Relaxed structures: Pm-3m NiAl(110) on C2/m GaTe(20-1)

13 cells of NiAl(110) on 3 of GaTe(20-1), with [1-1-4] along [1-12]; the film is strained by +1.3% and −4.9% in the plane and +1.5% along its normal. The learned potential PET-MAD placed the film on the substrate, for up to three pairs of terminations. DFT then relaxed up to 6 Å on each side of the interface, with the rest of the substrate held and the rest of the film rigid, and the same atoms of each slab alone.

The strained slab of Pm-3m NiAl(110) alone (78 Al and 78 Ni atoms), relaxed in r2SCAN+rVV10:
156
Lattice="-2.0356 11.8419 0 -12.2137 0 0 0 0 24" pbc="T T F"
Al -6.982 0.102 6.758
Al -10.896 1.013 6.758
Al -2.597 1.924 6.758
Al -6.512 2.835 6.758
Al -10.427 3.746 6.758
Al -2.128 4.657 6.758
Al -6.042 5.568 6.758
Al -9.957 6.479 6.758
Al -1.658 7.389 6.758
Al -5.572 8.3 6.758
Al -9.487 9.211 6.758
Al -13.402 10.122 6.758
Al -5.103 11.033 6.758
Ni -0.875 0.102 6.978
Ni -4.79 1.013 6.978
Ni -8.704 1.924 6.978
Ni -12.619 2.835 6.978
Ni -4.32 3.746 6.978
Ni -8.235 4.657 6.978
Ni -12.149 5.568 6.978
Ni -3.85 6.479 6.978
Ni -7.765 7.389 6.978
Ni -11.679 8.3 6.978
Ni -3.38 9.211 6.978
Ni -7.295 10.122 6.978
Ni -11.21 11.033 6.978
Al -8.939 0.557 8.921
Ni -2.832 0.557 8.927
Ni -6.747 1.468 8.927
Al -0.64 1.469 8.921
Ni -10.661 2.379 8.927
Al -4.554 2.379 8.921
Al -8.469 3.29 8.921
Ni -2.362 3.29 8.927
Al -12.384 4.201 8.921
Ni -6.277 4.201 8.927
Ni -10.192 5.112 8.927
Al -4.085 5.112 8.921
Al -7.999 6.023 8.921
Ni -1.893 6.023 8.927
Al -11.914 6.934 8.921
Ni -5.807 6.934 8.927
Ni -9.722 7.845 8.927
Al -3.615 7.845 8.921
Ni -13.636 8.756 8.927
Al -7.53 8.756 8.921
Al -11.444 9.667 8.921
Ni -5.337 9.667 8.927
Ni -9.252 10.578 8.927
Al -3.145 10.578 8.921
Ni -13.167 11.489 8.927
Al -7.06 11.489 8.921
Al -6.981 0.102 10.973
Ni -0.874 0.102 10.951
Al -10.896 1.013 10.973
Ni -4.789 1.013 10.951
Ni -8.704 1.924 10.951
Al -2.597 1.924 10.973
Ni -12.618 2.835 10.951
Al -6.512 2.835 10.973
Al -10.426 3.746 10.973
Ni -4.319 3.746 10.951
Ni -8.234 4.657 10.951
Al -2.127 4.657 10.973
Ni -12.149 5.567 10.951
Al -6.042 5.567 10.973
Al -9.957 6.478 10.973
Ni -3.85 6.479 10.951
Ni -7.764 7.389 10.951
Al -1.657 7.389 10.973
Ni -11.679 8.3 10.951
Al -5.572 8.3 10.973
Al -9.487 9.211 10.973
Ni -3.38 9.211 10.951
Al -13.401 10.122 10.973
Ni -7.294 10.122 10.951
Ni -11.209 11.033 10.951
Al -5.102 11.033 10.973
Al -8.938 0.557 13.017
Ni -2.832 0.557 13.025
Ni -6.746 1.468 13.025
Al -0.639 1.468 13.017
Ni -10.661 2.379 13.025
Al -4.554 2.379 13.017
Al -8.469 3.29 13.017
Ni -2.362 3.29 13.025
Al -12.383 4.201 13.017
Ni -6.277 4.201 13.025
Ni -10.191 5.112 13.025
Al -4.084 5.112 13.017
Al -7.999 6.023 13.017
Ni -1.892 6.023 13.025
Al -11.914 6.934 13.017
Ni -5.807 6.934 13.025
Ni -9.722 7.845 13.025
Al -3.615 7.845 13.017
Ni -13.636 8.756 13.025
Al -7.529 8.756 13.017
Al -11.444 9.667 13.017
Ni -5.337 9.667 13.025
Ni -9.252 10.578 13.025
Al -3.145 10.578 13.017
Ni -13.166 11.489 13.025
Al -7.06 11.488 13.017
Ni -0.874 0.101 15.028
Ni -4.788 1.012 15.028
Ni -8.703 1.923 15.028
Ni -12.618 2.834 15.028
Ni -4.319 3.745 15.028
Ni -8.233 4.656 15.028
Ni -12.148 5.567 15.028
Ni -3.849 6.478 15.028
Ni -7.764 7.389 15.028
Ni -11.678 8.3 15.028
Ni -3.379 9.211 15.028
Ni -7.294 10.121 15.028
Ni -11.209 11.033 15.028
Al -6.981 0.102 15.071
Al -10.896 1.013 15.071
Al -2.597 1.924 15.071
Al -6.511 2.835 15.071
Al -10.426 3.745 15.071
Al -2.127 4.656 15.071
Al -6.042 5.567 15.071
Al -9.956 6.478 15.071
Al -1.657 7.389 15.071
Al -5.572 8.3 15.071
Al -9.486 9.211 15.071
Al -13.401 10.122 15.071
Al -5.102 11.033 15.071
Ni -2.832 0.557 17.024
Ni -6.747 1.469 17.024
Ni -10.662 2.379 17.024
Ni -2.363 3.29 17.024
Ni -6.277 4.201 17.024
Ni -10.192 5.112 17.024
Ni -1.893 6.023 17.024
Ni -5.808 6.934 17.024
Ni -9.722 7.845 17.024
Ni -13.637 8.756 17.024
Ni -5.338 9.667 17.024
Ni -9.252 10.578 17.024
Ni -13.167 11.489 17.024
Al -8.939 0.559 17.185
Al -0.64 1.47 17.185
Al -4.554 2.381 17.185
Al -8.469 3.292 17.185
Al -12.384 4.202 17.185
Al -4.085 5.113 17.185
Al -7.999 6.024 17.185
Al -11.914 6.935 17.185
Al -3.615 7.846 17.185
Al -7.529 8.757 17.185
Al -11.444 9.668 17.185
Al -3.145 10.579 17.185
Al -7.06 11.49 17.185
